Relaxed structures: I41/amd NbBO4(110) on Fd-3m Si(100)

3 cells of NbBO4(110) on 5 of Si(100), with [001] along [001]; the film is strained by +3.0% and −0.9% in the plane and −0.9% along its normal. The learned potential PET-MAD placed the film on the substrate, for up to three pairs of terminations. DFT then relaxed up to 6 Å on each side of the interface, with the rest of the substrate held and the rest of the film rigid, and the same atoms of each slab alone.

The interface (24 B, 10 H, 24 Nb, 96 O and 85 Si atoms), relaxed in r2SCAN+rVV10:
239
Lattice="3.8403 3.8403 0 -11.5209 7.6806 0 0 0 56" pbc="T T F"
H -1.918 1.659 7.37
H -5.758 5.5 7.37
H -1.917 5.5 7.37
H -9.598 9.34 7.37
H -5.758 9.34 7.37
H -1.926 3.691 8.52
H 1.915 3.691 8.52
H -9.606 7.531 8.52
H -5.766 7.531 8.52
H -1.926 7.531 8.52
Si -1.921 2.223 8.744
Si 1.92 2.223 8.744
Si -5.761 6.063 8.744
Si -1.921 6.063 8.744
Si -5.761 9.904 8.744
Si -0.001 1.895 10.035
Si -7.682 5.736 10.035
Si -3.842 5.736 10.035
Si -0.001 5.736 10.035
Si -7.682 9.576 10.035
Si -3.84 3.818 11.392
Si 0 3.818 11.392
Si -7.68 7.658 11.392
Si -3.84 7.658 11.392
Si -7.68 11.498 11.392
Si -5.761 3.842 12.748
Si -1.921 3.842 12.748
Si 1.92 3.842 12.748
Si -9.601 7.683 12.748
Si -5.761 7.683 12.748
Si -1.92 1.92 14.102
Si 1.92 1.92 14.102
Si -5.76 5.76 14.102
Si -1.92 5.76 14.102
Si -5.76 9.601 14.102
Si 0 1.92 15.46
Si -7.681 5.76 15.46
Si -3.84 5.76 15.46
Si 0 5.76 15.46
Si -7.681 9.601 15.46
Si 0 0 16.818
Si -3.84 3.84 16.818
Si 0 3.84 16.818
Si -7.681 7.681 16.818
Si -3.84 7.681 16.818
Si -5.76 3.84 18.176
Si -1.92 3.84 18.176
Si 1.92 3.84 18.176
Si -9.601 7.681 18.176
Si -5.76 7.681 18.176
Si -1.92 1.92 19.533
Si 1.92 1.92 19.533
Si -5.76 5.76 19.533
Si -1.92 5.76 19.533
Si -5.76 9.601 19.533
Si 0 1.92 20.891
Si -7.681 5.76 20.891
Si -3.84 5.76 20.891
Si 0 5.76 20.891
Si -7.681 9.601 20.891
Si 0 0 22.249
Si -3.84 3.84 22.249
Si 0 3.84 22.249
Si -7.681 7.681 22.249
Si -3.84 7.681 22.249
Si -5.76 3.84 23.607
Si -1.92 3.84 23.607
Si 1.92 3.84 23.607
Si -9.601 7.681 23.607
Si -5.76 7.681 23.607
Si -1.92 1.92 24.964
Si 1.92 1.92 24.964
Si -5.76 5.76 24.964
Si -1.92 5.76 24.964
Si -5.76 9.601 24.964
Si -3.855 5.76 26.249
Si -7.668 5.726 26.319
Si -7.68 9.649 26.306
Si -0.018 1.928 26.376
Si 0.014 5.747 26.367
Si -3.809 3.909 27.627
Si -3.898 7.601 27.649
Si -7.587 7.704 27.579
Si -0.052 3.838 27.797
Si 3.796 3.837 27.761
Si -9.478 7.607 28.89
Si -1.924 7.594 28.863
Si -5.775 7.675 29.108
Si 1.864 3.803 29.211
Si -2.024 4.042 29.157
Si -6.265 5.61 30.148
Si -9.226 9.386 30.333
Si -5.187 9.622 30.327
Si -2.293 2.038 30.357
Si -1.8 6.03 30.623
O -0.051 5.826 31.167
O -5.248 5.17 31.477
O -6.187 10.025 31.648
O -0.005 3.483 31.741
O -9.995 8.744 31.745
O -4.777 7.498 31.805
B 0.11 4.756 32.381
B -4.99 6.26 32.511
B -10.028 7.426 32.471
Nb -3.039 8.002 32.551
Nb -8.104 9.315 32.648
Nb -1.583 2.918 32.693
O 1.352 4.986 33.079
O -1.108 4.858 33.176
O -8.793 7.505 33.241
O -7.45 11.137 33.194
O -6.22 6.039 33.271
O -3.74 6.175 33.283
O -3.087 3.675 33.833
O -0.37 2.086 33.93
O 2.063 2.4 33.908
O -1.688 7.289 33.875
O -6.74 8.532 33.873
O -4.305 8.787 33.976
B 0.857 2.245 34.734
B -4.296 3.548 34.678
Nb 2.739 4.171 34.732
Nb -2.395 5.491 34.692
Nb -7.487 6.737 34.733
B -5.543 8.661 34.72
O -0.57 6.154 35.449
O 0.736 1.019 35.483
O 0.93 3.501 35.456
O -4.178 4.77 35.472
O -5.681 7.434 35.497
O -5.474 9.91 35.478
O -1.857 1.673 36.085
O -1.615 4.129 36.07
O -6.739 5.428 36.114
O -3.128 6.802 36.088
O -8.25 8.093 36.081
O -8.02 10.545 36.091
B -1.734 2.909 36.884
Nb 0.187 4.828 36.885
Nb -4.934 6.108 36.885
Nb -10.054 7.388 36.885
B -3.014 8.029 36.884
B -8.134 9.309 36.884
O -2.964 2.79 37.677
O -0.5 3.023 37.672
O -5.62 4.303 37.672
O -4.244 7.91 37.677
O -9.364 9.191 37.677
O -6.9 9.424 37.672
O 0.141 0.463 38.276
O 1.518 4.068 38.269
O -3.602 5.348 38.269
O -1.14 5.584 38.276
O -8.723 6.628 38.269
O -6.26 6.864 38.276
Nb 0.827 2.268 39.062
Nb -4.293 3.548 39.062
B 2.747 4.187 39.063
B -2.373 5.468 39.063
B -7.494 6.748 39.063
Nb -5.573 8.669 39.062
O -0.972 1.577 39.853
O 2.622 2.96 39.855
O -2.499 4.24 39.855
O -7.619 5.521 39.855
O -2.252 6.697 39.853
O -7.372 7.977 39.853
O 0.059 3.602 40.445
O -5.061 4.882 40.445
O 0.31 6.058 40.448
O -4.81 7.338 40.448
O -9.931 8.618 40.448
O -6.341 10.003 40.445
Nb -1.733 2.908 41.239
B 0.186 4.829 41.238
B -4.934 6.109 41.238
B -10.055 7.389 41.238
Nb -3.013 8.028 41.239
Nb -8.134 9.308 41.239
O -1.043 4.71 42.031
O 1.42 4.944 42.026
O -6.164 5.99 42.031
O -3.7 6.224 42.026
O -8.82 7.504 42.026
O -7.444 11.111 42.031
O -0.402 2.148 42.623
O 2.061 2.383 42.63
O -3.06 3.664 42.63
O -1.682 7.268 42.623
O -6.803 8.549 42.623
O -4.34 8.784 42.63
B 0.827 2.267 43.417
B -4.293 3.547 43.417
Nb 2.748 4.188 43.416
Nb -2.373 5.468 43.416
Nb -7.493 6.748 43.416
B -5.574 8.668 43.417
O 0.71 1.038 44.204
O 0.94 3.499 44.202
O -4.181 4.779 44.202
O -0.57 6.159 44.204
O -5.69 7.439 44.204
O -5.461 9.899 44.202
O -1.853 1.683 44.791
O -1.616 4.137 44.795
O -6.737 5.417 44.795
O -3.133 6.803 44.791
O -8.253 8.084 44.791
O -8.017 10.538 44.795
B -1.736 2.909 45.557
Nb 0.188 4.827 45.599
Nb -4.932 6.107 45.599
Nb -10.053 7.387 45.599
B -3.016 8.03 45.557
B -8.136 9.31 45.557
O -2.981 2.83 46.349
O -0.487 2.983 46.346
O -5.608 4.263 46.346
O -4.261 7.951 46.349
O -9.381 9.231 46.349
O -6.888 9.383 46.346
O 1.483 4.224 47.043
O -3.638 5.504 47.043
O -8.758 6.784 47.043
O 0.178 0.308 47.053
O -1.103 5.428 47.053
O -6.223 6.708 47.053
Nb 0.824 2.268 47.666
Nb -4.296 3.548 47.666
Nb -5.576 8.668 47.666
B 2.747 4.185 47.912
B -2.373 5.465 47.912
B -7.494 6.745 47.912
O -0.665 1.558 48.657
O 2.314 2.974 48.657
O -2.807 4.255 48.657
O -7.927 5.535 48.657
O -1.945 6.678 48.657
O -7.065 7.958 48.657

The strained slab of I41/amd NbBO4(110) alone (24 B, 24 Nb and 96 O atoms), relaxed in r2SCAN+rVV10:
144
Lattice="3.8403 3.8403 0 -11.5209 7.6806 0 0 0 30.24" pbc="T T F"
O -3.244 2.211 6.625
O -0.249 3.618 6.624
O -5.37 4.899 6.624
O -4.524 7.332 6.625
O -9.644 8.612 6.625
O -6.649 10.018 6.624
B 0.174 4.835 7.363
B -4.946 6.115 7.363
B -10.066 7.395 7.363
Nb -1.746 2.914 7.604
Nb -3.026 8.035 7.604
Nb -8.146 9.315 7.603
O 1.45 4.805 8.219
O -1.1 4.863 8.222
O -6.22 6.144 8.222
O -3.67 6.086 8.22
O -8.79 7.366 8.219
O -7.5 11.264 8.222
O -0.43 2.188 8.92
O 2.06 2.361 8.921
O -3.06 3.641 8.922
O -1.711 7.308 8.921
O -6.831 8.588 8.92
O -4.341 8.761 8.922
B 0.815 2.275 9.709
B -4.306 3.555 9.709
Nb 2.735 4.195 9.671
Nb -2.386 5.475 9.672
Nb -7.506 6.755 9.671
B -5.586 8.675 9.709
O 0.698 1.045 10.476
O 0.93 3.505 10.473
O -4.191 4.786 10.473
O -0.582 6.166 10.475
O -5.703 7.446 10.475
O -5.471 9.906 10.473
O -1.863 1.684 11.065
O -1.632 4.147 11.068
O -6.752 5.427 11.068
O -3.143 6.805 11.065
O -8.263 8.085 11.065
O -8.032 10.548 11.068
B -1.746 2.915 11.854
Nb 0.174 4.834 11.855
Nb -4.946 6.114 11.855
Nb -10.066 7.394 11.855
B -3.026 8.035 11.854
B -8.147 9.316 11.854
O -2.976 2.796 12.647
O -0.512 3.03 12.642
O -5.633 4.31 12.642
O -4.256 7.917 12.647
O -9.377 9.197 12.647
O -6.913 9.43 12.642
O 0.128 0.47 13.246
O 1.506 4.075 13.239
O -3.615 5.355 13.239
O -1.152 5.59 13.246
O -8.735 6.635 13.239
O -6.272 6.87 13.246
Nb 0.815 2.275 14.032
Nb -4.305 3.555 14.032
B 2.735 4.194 14.033
B -2.386 5.474 14.033
B -7.506 6.754 14.033
Nb -5.585 8.675 14.032
O -0.984 1.583 14.823
O 2.609 2.967 14.825
O -2.511 4.247 14.825
O -7.631 5.527 14.825
O -2.264 6.704 14.823
O -7.384 7.984 14.823
O 0.047 3.609 15.415
O -5.073 4.889 15.415
O 0.298 6.064 15.418
O -4.823 7.344 15.418
O -9.943 8.624 15.418
O -6.354 10.009 15.415
Nb -1.746 2.914 16.209
B 0.174 4.835 16.208
B -4.947 6.115 16.208
B -10.067 7.395 16.208
Nb -3.026 8.034 16.209
Nb -8.146 9.314 16.209
O -1.056 4.716 17.001
O 1.408 4.95 16.996
O -6.176 5.997 17.001
O -3.712 6.23 16.996
O -8.833 7.51 16.996
O -7.456 11.117 17.001
O -0.414 2.155 17.593
O 2.048 2.39 17.601
O -3.072 3.67 17.601
O -1.695 7.275 17.593
O -6.815 8.555 17.593
O -4.352 8.79 17.601
B 0.815 2.274 18.387
B -4.306 3.554 18.387
Nb 2.735 4.195 18.386
Nb -2.385 5.475 18.386
Nb -7.506 6.755 18.386
B -5.586 8.674 18.387
O 0.698 1.045 19.174
O 0.927 3.505 19.172
O -4.193 4.785 19.172
O -0.582 6.165 19.174
O -5.703 7.445 19.174
O -5.473 9.906 19.172
O -1.865 1.69 19.761
O -1.629 4.144 19.765
O -6.749 5.424 19.765
O -3.145 6.81 19.761
O -8.266 8.09 19.761
O -8.029 10.544 19.765
B -1.748 2.916 20.527
B -3.028 8.036 20.527
B -8.149 9.316 20.527
Nb 0.176 4.833 20.569
Nb -4.945 6.113 20.569
Nb -10.065 7.394 20.569
O -2.993 2.837 21.319
O -0.5 2.989 21.316
O -5.62 4.269 21.316
O -4.273 7.957 21.319
O -9.394 9.237 21.319
O -6.9 9.39 21.316
O 0.165 0.314 22.023
O 1.47 4.23 22.013
O -1.115 5.435 22.023
O -3.65 5.51 22.013
O -6.235 6.715 22.023
O -8.771 6.79 22.013
Nb 0.812 2.274 22.637
Nb -4.309 3.554 22.637
Nb -5.589 8.675 22.637
B 2.735 4.191 22.882
B -2.386 5.471 22.882
B -7.506 6.752 22.882
O -0.677 1.564 23.627
O 2.301 2.981 23.627
O -2.819 4.261 23.627
O -7.939 5.541 23.627
O -1.957 6.684 23.627
O -7.077 7.964 23.627
